Relaxed structures: Cmcm HfGe2(021) on C2/c MgGeO3(110)

2 cells of HfGe2(021) on 2 of MgGeO3(110), with [100] along [1-12]; the film is strained by +3.4% and +1.8% in the plane and −1.3% along its normal. The learned potential PET-MAD placed the film on the substrate, for up to three pairs of terminations. DFT then relaxed up to 6 Å on each side of the interface, with the rest of the substrate held and the rest of the film rigid, and the same atoms of each slab alone.

The interface (56 Ge, 16 Hf, 24 Mg and 72 O atoms), relaxed in r2SCAN+rVV10:
168
Lattice="4.2784 6.4606 0 -6.0122 6.4606 0 0 0 46.08" pbc="T T F"
O -1.575 6.324 6.729
O 3.57 6.324 6.729
Mg -1.411 1.532 7.388
O -2.164 3.426 7.36
Mg -2.278 7.993 7.388
O -3.031 9.886 7.36
Ge -1.489 4.982 7.752
Ge -2.356 11.442 7.752
O -3.998 7.484 8.089
O 1.147 7.484 8.089
O 0.236 4.701 8.338
O -0.631 11.161 8.338
Mg 1.354 2.863 8.517
Mg 0.487 9.323 8.517
O -0.392 1.97 9.022
O -1.259 8.431 9.022
Ge -4.068 6.108 9.114
Ge 1.077 6.108 9.114
O -2.378 5.46 9.314
O 2.767 5.461 9.314
O -3.716 9.283 10.33
O 1.429 9.283 10.33
Ge -1.157 2.24 10.526
Ge -2.024 8.701 10.526
O -4.782 6.398 10.648
O 0.363 6.398 10.648
O -0.29 3.661 11.205
O -1.157 10.121 11.205
Mg -1.334 5.563 11.271
Mg -2.201 12.023 11.271
O -2.126 7.452 11.724
O 3.02 7.452 11.724
Ge 1.398 3.405 11.776
Ge 0.531 9.865 11.776
O -2.995 4.865 12.186
O 2.15 4.865 12.186
Mg -3.887 6.662 12.483
Mg 1.258 6.662 12.483
O 1.306 2.096 12.909
O 0.439 8.557 12.909
O -0.495 5.879 13.236
O -1.362 12.339 13.236
Mg -0.448 1.313 13.663
Mg -1.314 7.774 13.663
O -1.339 3.11 13.959
O -2.206 9.57 13.959
Ge -0.589 4.582 14.395
O -3.068 6.976 14.4
O 2.077 6.976 14.4
Ge -1.456 11.042 14.395
Mg -3.887 8.858 14.812
Mg 1.258 8.858 14.812
O 1.113 4.308 14.951
O 0.246 10.769 14.951
O 0.444 1.504 15.473
O -0.423 7.965 15.473
Ge -3.162 5.743 15.627
Ge 1.983 5.743 15.627
O -1.46 5.173 15.867
O -2.327 11.633 15.867
O -2.007 2.424 16.728
O -2.874 8.884 16.728
Ge -0.305 1.853 16.968
Ge -1.172 8.314 16.968
O -3.912 6.092 17.122
O 1.233 6.092 17.122
O 0.565 3.288 17.644
O -0.302 9.749 17.644
Mg -0.447 5.199 17.783
Mg -1.314 11.659 17.783
O -0.4 0.62 18.195
O -1.266 7.081 18.195
Ge -3.745 9.475 18.2
Ge 1.4 9.475 18.2
O -2.128 4.487 18.636
O -2.995 10.947 18.636
Mg -3.02 6.283 18.933
Mg 2.125 6.283 18.933
O -3.839 8.178 19.359
O 1.306 8.178 19.359
O -4.774 5.5 19.686
O 0.372 5.5 19.686
Mg 0.419 0.935 20.112
Mg -0.447 7.395 20.112
O -0.492 2.728 20.399
O -1.348 9.182 20.378
Ge 0.281 4.186 20.824
Ge -0.589 10.643 20.811
O -2.204 6.59 20.88
O 2.937 6.604 20.878
Mg -3.01 8.483 21.293
Mg 2.115 8.486 21.305
O -3.179 3.932 21.4
O 1.977 3.924 21.376
O 0.421 7.638 21.942
O -4.715 7.651 21.914
Ge -2.279 5.339 22.08
Ge 2.845 5.343 22.07
O -0.596 4.742 22.301
O -1.474 11.215 22.264
O -1.165 2.118 23.304
O -2.031 8.484 23.269
Ge 0.552 1.516 23.418
Ge -0.307 7.918 23.467
O -2.986 5.59 23.62
O 2.06 5.653 23.555
O 1.419 2.925 24.142
Mg -0.459 11.256 24.098
Mg 0.364 4.763 24.195
O 0.551 9.372 24.161
O -5.516 6.617 24.451
O -0.432 6.561 24.517
Ge -2.897 9.144 24.744
Ge -2.073 2.593 24.827
O -2.083 10.627 25.006
Mg 3.091 5.997 25.223
Mg -2.123 6.126 25.326
O -1.161 3.956 25.451
O 1.915 7.594 25.732
O -2.92 7.909 25.959
Ge 0.103 1.214 27.172
Ge 1.963 4.474 27.156
Ge -3.271 5.303 27.443
Ge -0.679 8.881 27.385
Hf 1.619 7.199 27.838
Hf -0.608 3.802 27.957
Hf -3.468 8.358 28.231
Hf -1.509 11.589 28.468
Ge -1.185 6.66 28.754
Ge 1.042 9.849 29.01
Ge -0.414 1.47 29.528
Ge 1.655 4.722 29.53
Ge -4.354 6.559 30.291
Ge -2.274 9.722 30.301
Ge -1.52 4.607 30.675
Ge 0.576 7.741 30.691
Hf 2.914 6.224 31.436
Hf 0.769 2.994 31.453
Hf -2.059 7.289 31.637
Hf 0.069 10.526 31.647
Ge -1.918 2.486 32.36
Ge 0.221 5.716 32.36
Ge -5.047 7 32.761
Ge -2.908 10.23 32.761
Ge -3.022 5.584 33.624
Ge -0.883 8.814 33.624
Ge -0.15 3.63 34.023
Ge 1.989 6.861 34.023
Hf -3.85 8.524 34.702
Hf -1.71 11.755 34.702
Hf -2.85 3.129 34.931
Hf -0.711 6.36 34.931
Ge -0.516 1.538 35.656
Ge 1.623 4.768 35.656
Ge -3.753 6.114 36.1
Ge -1.614 9.345 36.1
Ge -1.732 4.708 36.904
Ge 0.407 7.939 36.904
Ge 1.313 2.653 37.526
Ge 3.452 5.884 37.526
Hf -2.336 7.476 38.003
Hf -0.196 10.706 38.003
Hf -1.48 2.199 38.183
Hf 0.659 5.429 38.183
Ge -5.152 7.099 39.084
Ge -3.013 10.33 39.084
Ge -1.907 4.822 39.366
Ge 0.232 8.053 39.366

The strained slab of Cmcm HfGe2(021) alone (32 Ge and 16 Hf atoms), relaxed in r2SCAN+rVV10:
48
Lattice="4.2784 6.4606 0 -6.0122 6.4606 0 0 0 25.6" pbc="T T F"
Ge -0.137 1.207 6.679
Ge 2.002 4.437 6.679
Ge -2.888 5.376 6.862
Ge -0.749 8.606 6.862
Hf -0.556 3.833 7.772
Hf 1.583 7.064 7.772
Hf -3.578 8.281 7.99
Hf -1.439 11.511 7.99
Ge -1.201 6.611 8.451
Ge 0.938 9.842 8.451
Ge -0.318 1.346 9.111
Ge 1.821 4.576 9.111
Ge -4.301 6.408 9.873
Ge -2.162 9.638 9.873
Ge -1.526 4.491 10.324
Ge 0.613 7.721 10.324
Hf 0.815 2.917 11.056
Hf 2.954 6.148 11.056
Hf -2.051 7.218 11.284
Hf 0.088 10.448 11.284
Ge -1.889 2.41 11.971
Ge 0.251 5.641 11.971
Ge -5.018 6.924 12.371
Ge -2.879 10.154 12.371
Ge -2.992 5.508 13.234
Ge -0.853 8.738 13.234
Ge -0.12 3.555 13.633
Ge 2.019 6.785 13.633
Hf -3.82 8.449 14.312
Hf -1.681 11.679 14.312
Hf -2.821 3.054 14.542
Hf -0.681 6.284 14.542
Ge -0.486 1.462 15.267
Ge 1.653 4.693 15.267
Ge -3.724 6.039 15.71
Ge -1.585 9.269 15.71
Ge -1.702 4.633 16.514
Ge 0.437 7.863 16.514
Ge 1.343 2.578 17.137
Ge 3.482 5.808 17.137
Hf -2.306 7.4 17.614
Hf -0.167 10.63 17.614
Hf -1.451 2.123 17.794
Hf 0.688 5.353 17.794
Ge -5.123 7.024 18.694
Ge -2.984 10.254 18.694
Ge -1.878 4.747 18.977
Ge 0.261 7.977 18.977
